Relaxed structures from a DFT study of MoO2(CH3)I adsorbed on Mo(110)

They can include metastable forms and reference structures, such as a clean host or a free molecule. Learned potentials proposed many of the starting structures, and made any amorphous part.

A slab (CH3IMo65O2), relaxed in rev-vdW-DF2 with the first 32 atoms held:
72
Lattice="10.9074 0 0 -3.6358 10.2836 0 0 0 25" pbc="T T F"
Mo 0 0 6
Mo 2.727 0 6
Mo 5.454 0 6
Mo 8.181 0 6
Mo -0.909 2.571 6
Mo 1.818 2.571 6
Mo 4.545 2.571 6
Mo 7.272 2.571 6
Mo -1.818 5.142 6
Mo 0.909 5.142 6
Mo 3.636 5.142 6
Mo 6.363 5.142 6
Mo -2.727 7.713 6
Mo 0 7.713 6
Mo 2.727 7.713 6
Mo 5.454 7.713 6
Mo 0.909 1.285 8.226
Mo 3.636 1.285 8.226
Mo 6.363 1.285 8.226
Mo 9.089 1.285 8.226
Mo 0 3.856 8.226
Mo 2.727 3.856 8.226
Mo 5.454 3.856 8.226
Mo 8.181 3.856 8.226
Mo -0.909 6.427 8.226
Mo 1.818 6.427 8.226
Mo 4.545 6.427 8.226
Mo 7.272 6.427 8.226
Mo -1.818 8.998 8.226
Mo 0.909 8.998 8.226
Mo 3.636 8.998 8.226
Mo 6.363 8.998 8.226
Mo 5.482 0.025 10.442
Mo 9.988 2.549 10.439
Mo 9.065 5.106 10.426
Mo 2.728 0.002 10.477
Mo 1.806 2.583 10.461
Mo 4.523 2.583 10.478
Mo 7.269 2.566 10.467
Mo 0.889 5.143 10.453
Mo 3.627 5.144 10.473
Mo 6.342 5.138 10.452
Mo -2.716 7.694 10.483
Mo 0.019 7.717 10.467
Mo 2.734 7.74 10.473
Mo 5.458 7.713 10.476
Mo -3.626 10.277 10.46
Mo 4.569 10.277 10.454
Mo 8.171 3.822 12.549
Mo 9.086 1.247 12.611
Mo 0.883 1.306 12.582
Mo 3.613 1.336 12.621
Mo 6.38 1.278 12.558
Mo 0.001 3.834 12.621
Mo 5.457 3.865 12.624
Mo -1.007 6.332 12.645
Mo 4.663 6.387 12.596
Mo 6.363 9.006 12.606
Mo 0.935 9.084 12.623
Mo 2.774 3.869 12.66
Mo 1.844 6.433 12.678
Mo 7.281 6.476 12.685
Mo 3.628 8.96 12.709
Mo -1.803 9.088 12.701
O 2.159 8.114 14.021
O -0.443 9.369 14.222
Mo 0.16 7.453 14.467
C -2.052 6.43 14.702
H 7.78 6.801 14.755
I 1.289 4.78 15.058
H 8.882 5.464 15.229
H -1.668 7.205 15.451

A slab (CH3IMo65O2), relaxed in rev-vdW-DF2 with the first 32 atoms held:
72
Lattice="10.9074 0 0 -3.6358 10.2836 0 0 0 25" pbc="T T F"
Mo 0 0 6
Mo 2.727 0 6
Mo 5.454 0 6
Mo 8.181 0 6
Mo -0.909 2.571 6
Mo 1.818 2.571 6
Mo 4.545 2.571 6
Mo 7.272 2.571 6
Mo -1.818 5.142 6
Mo 0.909 5.142 6
Mo 3.636 5.142 6
Mo 6.363 5.142 6
Mo -2.727 7.713 6
Mo 0 7.713 6
Mo 2.727 7.713 6
Mo 5.454 7.713 6
Mo 0.909 1.285 8.226
Mo 3.636 1.285 8.226
Mo 6.363 1.285 8.226
Mo 9.089 1.285 8.226
Mo 0 3.856 8.226
Mo 2.727 3.856 8.226
Mo 5.454 3.856 8.226
Mo 8.181 3.856 8.226
Mo -0.909 6.427 8.226
Mo 1.818 6.427 8.226
Mo 4.545 6.427 8.226
Mo 7.272 6.427 8.226
Mo -1.818 8.998 8.226
Mo 0.909 8.998 8.226
Mo 3.636 8.998 8.226
Mo 6.363 8.998 8.226
Mo 3.664 5.138 10.448
Mo 0.935 5.162 10.439
Mo 5.445 7.694 10.442
Mo 4.525 10.247 10.428
Mo 2.714 0 10.473
Mo 10.883 0 10.464
Mo -0.899 2.569 10.484
Mo 1.826 2.599 10.466
Mo 4.548 2.576 10.467
Mo 7.278 2.558 10.473
Mo -1.817 5.143 10.48
Mo 6.376 5.135 10.463
Mo -0.022 7.722 10.476
Mo 2.723 7.709 10.466
Mo 8.165 7.724 10.466
Mo 1.799 10.279 10.454
Mo 3.74 1.237 12.588
Mo 6.324 1.302 12.635
Mo 0.036 3.931 12.622
Mo 5.461 3.858 12.604
Mo 1.835 6.424 12.552
Mo 4.542 6.393 12.605
Mo 7.249 6.444 12.586
Mo -0.938 6.473 12.624
Mo 0.907 8.99 12.627
Mo 3.626 8.967 12.551
Mo 6.354 8.987 12.633
Mo 8.994 1.212 12.657
Mo 0.951 1.303 12.692
Mo 2.737 3.824 12.694
Mo 8.194 3.929 12.717
Mo -1.763 9.001 12.658
O 1.328 3.006 13.993
O -1.345 4.207 14.225
H 7.515 0.831 14.529
Mo -0.729 2.303 14.472
C 8.188 1.559 15.092
I -3.208 9.902 15.051
H 7.553 2.414 15.376
H 8.41 0.944 15.988

A slab (CH3IMo65O2), relaxed in rev-vdW-DF2 with the first 32 atoms held:
72
Lattice="10.9074 0 0 -3.6358 10.2836 0 0 0 25" pbc="T T F"
Mo 0 0 6
Mo 2.727 0 6
Mo 5.454 0 6
Mo 8.181 0 6
Mo -0.909 2.571 6
Mo 1.818 2.571 6
Mo 4.545 2.571 6
Mo 7.272 2.571 6
Mo -1.818 5.142 6
Mo 0.909 5.142 6
Mo 3.636 5.142 6
Mo 6.363 5.142 6
Mo -2.727 7.713 6
Mo 0 7.713 6
Mo 2.727 7.713 6
Mo 5.454 7.713 6
Mo 0.909 1.285 8.226
Mo 3.636 1.285 8.226
Mo 6.363 1.285 8.226
Mo 9.089 1.285 8.226
Mo 0 3.856 8.226
Mo 2.727 3.856 8.226
Mo 5.454 3.856 8.226
Mo 8.181 3.856 8.226
Mo -0.909 6.427 8.226
Mo 1.818 6.427 8.226
Mo 4.545 6.427 8.226
Mo 7.272 6.427 8.226
Mo -1.818 8.998 8.226
Mo 0.909 8.998 8.226
Mo 3.636 8.998 8.226
Mo 6.363 8.998 8.226
Mo 0.014 0.018 10.443
Mo 8.204 0.023 10.437
Mo 1.832 2.549 10.45
Mo 0.891 5.119 10.432
Mo 3.628 5.112 10.448
Mo 5.46 0.001 10.465
Mo -0.909 2.581 10.468
Mo 4.545 2.57 10.466
Mo 7.27 2.581 10.456
Mo 6.362 5.154 10.483
Mo 9.063 5.166 10.471
Mo -0.016 7.716 10.48
Mo 2.732 7.703 10.467
Mo 5.457 7.722 10.462
Mo 8.167 7.718 10.486
Mo -0.898 10.28 10.473
Mo -0.004 3.841 12.54
Mo 1.784 6.369 12.527
Mo 0.923 1.306 12.61
Mo 3.647 1.293 12.61
Mo 6.352 1.284 12.619
Mo 9.068 1.261 12.572
Mo 5.546 3.79 12.596
Mo 8.193 3.884 12.628
Mo 3.591 9.017 12.641
Mo 6.326 9.002 12.642
Mo -1.871 9.07 12.591
Mo 2.772 3.866 12.674
Mo 4.574 6.374 12.688
Mo 7.322 6.405 12.678
Mo -0.901 6.506 12.705
Mo 0.867 9.019 12.738
O 3.073 5.519 13.952
O 0.694 7.372 14.023
Mo 2.767 7.6 14.527
I 5.661 7.612 15.087
H 1.307 9.613 15.822
C 2.281 9.116 15.958
H 3.046 9.881 16.152
H 2.206 8.461 16.858

A slab (CH3IMo65O2), relaxed in rev-vdW-DF2 with the first 32 atoms held:
72
Lattice="10.9074 0 0 -3.6358 10.2836 0 0 0 25" pbc="T T F"
Mo 0 0 6
Mo 2.727 0 6
Mo 5.454 0 6
Mo 8.181 0 6
Mo -0.909 2.571 6
Mo 1.818 2.571 6
Mo 4.545 2.571 6
Mo 7.272 2.571 6
Mo -1.818 5.142 6
Mo 0.909 5.142 6
Mo 3.636 5.142 6
Mo 6.363 5.142 6
Mo -2.727 7.713 6
Mo 0 7.713 6
Mo 2.727 7.713 6
Mo 5.454 7.713 6
Mo 0.909 1.285 8.226
Mo 3.636 1.285 8.226
Mo 6.363 1.285 8.226
Mo 9.089 1.285 8.226
Mo 0 3.856 8.226
Mo 2.727 3.856 8.226
Mo 5.454 3.856 8.226
Mo 8.181 3.856 8.226
Mo -0.909 6.427 8.226
Mo 1.818 6.427 8.226
Mo 4.545 6.427 8.226
Mo 7.272 6.427 8.226
Mo -1.818 8.998 8.226
Mo 0.909 8.998 8.226
Mo 3.636 8.998 8.226
Mo 6.363 8.998 8.226
Mo 5.469 0.024 10.433
Mo 9.986 2.552 10.443
Mo 9.075 5.112 10.436
Mo 2.753 7.73 10.448
Mo 4.57 10.278 10.45
Mo 2.718 0.014 10.48
Mo 1.808 2.581 10.486
Mo 4.513 2.587 10.472
Mo 7.262 2.567 10.468
Mo 0.902 5.135 10.462
Mo 3.624 5.137 10.483
Mo 6.353 5.139 10.456
Mo -2.725 7.707 10.465
Mo 0.011 7.711 10.466
Mo 5.455 7.713 10.466
Mo -3.629 10.275 10.472
Mo 6.376 1.294 12.54
Mo 0.952 9.049 12.527
Mo 0.825 1.31 12.591
Mo 9.075 1.266 12.609
Mo 5.432 3.835 12.628
Mo -0.017 3.889 12.642
Mo 8.197 3.884 12.572
Mo 4.639 6.362 12.595
Mo 7.269 6.438 12.618
Mo -0.942 6.462 12.639
Mo 6.359 8.984 12.611
Mo 3.564 1.25 12.706
Mo 2.766 3.816 12.68
Mo 1.879 6.417 12.687
Mo -1.852 9.031 12.738
Mo 3.643 8.952 12.674
O 2.186 8.117 13.951
O -0.358 9.726 14.029
Mo 0.127 7.696 14.526
I 1.106 4.958 15.081
H -2.261 8.347 15.846
C -1.454 7.607 15.966
H -1.901 6.62 16.153
H -0.859 7.895 16.865

A slab (CH3IMo65O2), relaxed in rev-vdW-DF2 with the first 32 atoms held:
72
Lattice="10.9074 0 0 -3.6358 10.2836 0 0 0 25" pbc="T T F"
Mo 0 0 6
Mo 2.727 0 6
Mo 5.454 0 6
Mo 8.181 0 6
Mo -0.909 2.571 6
Mo 1.818 2.571 6
Mo 4.545 2.571 6
Mo 7.272 2.571 6
Mo -1.818 5.142 6
Mo 0.909 5.142 6
Mo 3.636 5.142 6
Mo 6.363 5.142 6
Mo -2.727 7.713 6
Mo 0 7.713 6
Mo 2.727 7.713 6
Mo 5.454 7.713 6
Mo 0.909 1.285 8.226
Mo 3.636 1.285 8.226
Mo 6.363 1.285 8.226
Mo 9.089 1.285 8.226
Mo 0 3.856 8.226
Mo 2.727 3.856 8.226
Mo 5.454 3.856 8.226
Mo 8.181 3.856 8.226
Mo -0.909 6.427 8.226
Mo 1.818 6.427 8.226
Mo 4.545 6.427 8.226
Mo 7.272 6.427 8.226
Mo -1.818 8.998 8.226
Mo 0.909 8.998 8.226
Mo 3.636 8.998 8.226
Mo 6.363 8.998 8.226
Mo 9.979 2.524 10.409
Mo 6.356 5.138 10.444
Mo 9.088 5.141 10.445
Mo 2.726 0.006 10.473
Mo 5.448 0.026 10.454
Mo 1.811 2.575 10.48
Mo 4.529 2.576 10.461
Mo 7.264 2.565 10.463
Mo 3.631 5.136 10.478
Mo 0.911 5.165 10.477
Mo -2.721 7.701 10.468
Mo 0.04 7.734 10.463
Mo 2.737 7.736 10.453
Mo 5.466 7.695 10.482
Mo 4.535 10.273 10.471
Mo 7.269 10.27 10.455
Mo 8.109 3.851 12.546
Mo 3.626 1.278 12.612
Mo 6.324 1.27 12.605
Mo 9.078 1.279 12.598
Mo -0.108 3.804 12.558
Mo 5.432 3.86 12.602
Mo 4.606 6.435 12.598
Mo 3.607 9.005 12.576
Mo 6.366 8.994 12.608
Mo -1.906 9.09 12.594
Mo 0.95 1.272 12.679
Mo 2.796 3.873 12.748
Mo 1.888 6.421 12.672
Mo 7.312 6.448 12.692
Mo -0.997 6.493 12.713
Mo 0.886 8.937 12.697
O 0.559 7.294 14.024
O 2.331 5.099 14.318
Mo 0.351 5.194 14.492
C -2.006 6.231 14.715
H 7.803 6.005 14.848
I -0.109 2.341 15.108
H -1.617 5.322 15.299
H -1.814 7.125 15.33
